Relaxed structures from a DFT study of these cases:
- solid Sn(C4H9)2(C4H6S2) (C4H9 has SMILES [CH2-]CCC, C4H6S2 has SMILES CC([S-])=C(C)[S-]); molecular crystal, 4 formula units per primitive cell
- gaseous Sn(C4H9)2(C4H6S2) (C4H9 has SMILES [CH2-]CCC, C4H6S2 has SMILES CC([S-])=C(C)[S-]); 4 formula units per primitive cell

They can include metastable forms, forms that only their symmetry keeps from distorting, and reference structures, such as a clean host or a free molecule. Many lattices were held, and may come from another functional.

The crystal (Sn(C4H9)2(C4H6S2)), relaxed in rev-vdW-DF2 with the lattice free:
{"group": "P-1", "cell": {"a": 9.823, "b": 10.466, "c": 14.794, "alpha": 83.76, "beta": 86.34, "gamma": 78.71}, "sites": [["C", "2i", 0.0007, 0.0365, 0.2405], ["C", "2i", 0.0034, 0.6842, 0.1194], ["C", "2i", 0.0396, 0.6737, 0.3937], ["C", "2i", 0.0443, 0.7879, 0.4473], ["C", "2i", 0.0692, 0.5403, 0.1144], ["C", "2i", 0.0699, 0.3887, 0.601], ["C", "2i", 0.0778, 0.2587, 0.9654], ["C", "2i", 0.089, 0.1425, 0.2239], ["C", "2i", 0.1426, 0.1142, 0.9625], ["C", "2i", 0.1688, 0.1559, 0.3066], ["C", "2i", 0.1962, 0.3532, 0.5388], ["C", "2i", 0.2605, 0.2587, 0.2888], ["C", "2i", 0.2964, 0.7805, 0.9679], ["C", "2i", 0.335, 0.9507, 0.5121], ["C", "2i", 0.3606, 0.676, 0.9064], ["C", "2i", 0.3675, 0.7299, 0.6068], ["C", "2i", 0.3708, 0.2769, 0.7751], ["C", "2i", 0.4006, 0.3342, 0.0382], ["C", "2i", 0.4036, 0.806, 0.5168], ["C", "2i", 0.4259, 0.5834, 0.6091], ["C", "2i", 0.4293, 0.9753, 0.7667], ["C", "2i", 0.4855, 0.8116, 0.2214], ["C", "2i", 0.4907, 0.951, 0.1782], ["C", "2i", 0.4983, 0.6239, 0.9042], ["H", "2i", 0.0083, 0.2725, 0.0268], ["H", "2i", 0.0087, 0.5168, 0.8999], ["H", "2i", 0.0205, 0.2372, 0.2038], ["H", "2i", 0.0584, 0.1487, 0.5454], ["H", "2i", 0.0617, 0.0553, 0.9602], ["H", "2i", 0.0619, 0.9646, 0.8184], ["H", "2i", 0.0658, 0.9381, 0.2534], ["H", "2i", 0.0678, 0.3043, 0.8196], ["H", "2i", 0.0721, 0.9462, 0.7001], ["H", "2i", 0.0819, 0.7527, 0.5161], ["H", "2i", 0.0841, 0.7418, 0.1282], ["H", "2i", 0.0942, 0.1789, 0.3645], ["H", "2i", 0.1152, 0.8489, 0.4129], ["H", "2i", 0.1541, 0.5275, 0.062], ["H", "2i", 0.159, 0.3164, 0.9712], ["H", "2i", 0.1632, 0.1223, 0.1655], ["H", "2i", 0.1896, 0.8244, 0.9493], ["H", "2i", 0.1916, 0.268, 0.5026], ["H", "2i", 0.2045, 0.0746, 0.0224], ["H", "2i", 0.2053, 0.4361, 0.4871], ["H", "2i", 0.2113, 0.0985, 0.9013], ["H", "2i", 0.2208, 0.9623, 0.5153], ["H", "2i", 0.2346, 0.0598, 0.3275], ["H", "2i", 0.2532, 0.7463, 0.618], ["H", "2i", 0.2929, 0.331, 0.5765], ["H", "2i", 0.2931, 0.7389, 0.0397], ["H", "2i", 0.3028, 0.2492, 0.7273], ["H", "2i", 0.314, 0.2707, 0.3498], ["H", "2i", 0.3164, 0.2984, 0.0805], ["H", "2i", 0.3171, 0.2761, 0.8429], ["H", "2i", 0.3199, 0.0246, 0.7599], ["H", "2i", 0.3404, 0.2351, 0.2344], ["H", "2i", 0.3514, 0.4175, 0.9912], ["H", "2i", 0.3555, 0.8604, 0.9631], ["H", "2i", 0.3637, 0.9978, 0.5693], ["H", "2i", 0.3655, 0.0054, 0.4486], ["H", "2i", 0.3711, 0.7605, 0.4596], ["H", "2i", 0.3826, 0.5386, 0.5563], ["H", "2i", 0.3831, 0.0059, 0.1709], ["H", "2i", 0.4065, 0.771, 0.6636], ["H", "2i", 0.4162, 0.7693, 0.1822], ["H", "2i", 0.4293, 0.8748, 0.7977], ["H", "2i", 0.4365, 0.8167, 0.2908], ["H", "2i", 0.4515, 0.2559, 0.9967], ["H", "2i", 0.4596, 0.4384, 0.3991], ["H", "2i", 0.4625, 0.0544, 0.8918], ["H", "2i", 0.4773, 0.969, 0.6974], ["H", "2i", 0.4822, 0.2037, 0.4918], ["S", "2i", 0.0787, 0.5268, 0.6592], ["S", "2i", 0.198, 0.6299, 0.3301], ["S", "2i", 0.2348, 0.6296, 0.8428], ["S", "2i", 0.423, 0.5057, 0.161], ["Sn", "2i", 0.1488, 0.4559, 0.2457], ["Sn", "2i", 0.3782, 0.4829, 0.7407]]}

A free molecule (12 C, 24 H, 2 S and 1 Sn atoms), relaxed in rev-vdW-DF2:
39
pbc="F F F"
H -2.948 -3.145 2.128
H -4.085 -2.871 0.798
H -4.153 -1.841 2.245
H -3.986 0.005 2.639
H -3.78 1.472 1.654
H -2.619 1.103 2.94
H 2.898 -0.703 3.947
H 2.712 -2.45 3.679
H 4.337 -1.742 3.831
H 0.915 4.522 -2.625
H -0.806 4.093 -2.495
H 0.002 4.058 -4.079
H 4.004 -0.477 1.68
H 3.822 -2.215 1.413
H 1.472 2.153 -3.271
H 0.663 2.211 -1.699
H 1.498 -0.243 1.833
H 1.322 -1.977 1.557
H -0.714 1.597 -4.38
H -1.52 1.636 -2.806
H 2.416 -1.729 -0.725
H 2.579 0.022 -0.449
H 0.759 -0.315 -3.572
H -0.973 -0.734 -3.492
S -1.493 -2.348 -0.256
S -1.245 1.033 0.398
C -2.484 -1.427 0.902
C -2.384 -0.101 1.162
C -3.473 -2.36 1.559
C -3.243 0.648 2.153
C 3.328 -1.573 3.425
C 0.137 3.845 -3.007
C 3.36 -1.345 1.914
C 0.506 2.38 -2.783
C 1.965 -1.108 1.326
C -0.558 1.411 -3.3
C 1.986 -0.87 -0.182
C -0.201 -0.061 -3.092
Sn -0.018 -0.555 -0.972

A free molecule (12 C, 24 H, 2 S and 1 Sn atoms), relaxed in rev-vdW-DF2:
39
pbc="F F F"
H -0.754 2.927 -2.351
H 0.012 3.744 -0.978
H -1.752 3.521 -1.003
H -3.024 2.707 0.138
H -2.993 1.8 1.667
H -3.684 1.056 0.215
H -2.893 -2.826 -3.702
H -3.472 -1.961 -2.258
H -3.081 -1.057 -3.739
H 3.54 2.099 3.867
H 1.943 2.88 3.791
H 2.978 2.831 2.346
H -0.65 -1.644 -3.479
H -1.251 -0.799 -2.05
H 1.667 0.382 3.703
H 1.134 1.125 2.193
H -0.968 -3.851 -2.324
H -1.58 -3.013 -0.893
H 3.89 -0.153 2.669
H 3.368 0.596 1.156
H 1.267 -2.621 -2.05
H 0.875 -3.672 -0.669
H 1.972 -1.846 2.454
H 3.158 -1.953 1.133
S 0.997 1.066 -0.992
S -1.35 -0.444 1.059
C -0.606 1.716 -0.569
C -1.525 1.125 0.236
C -0.797 3.047 -1.255
C -2.874 1.713 0.574
C -2.773 -1.905 -3.109
C 2.655 2.257 3.229
C -1.336 -1.743 -2.618
C 2.027 0.929 2.812
C -0.881 -2.912 -1.743
C 3.001 0.04 2.038
C 0.552 -2.778 -1.226
C 2.404 -1.298 1.6
Sn 0.804 -1.082 0.13
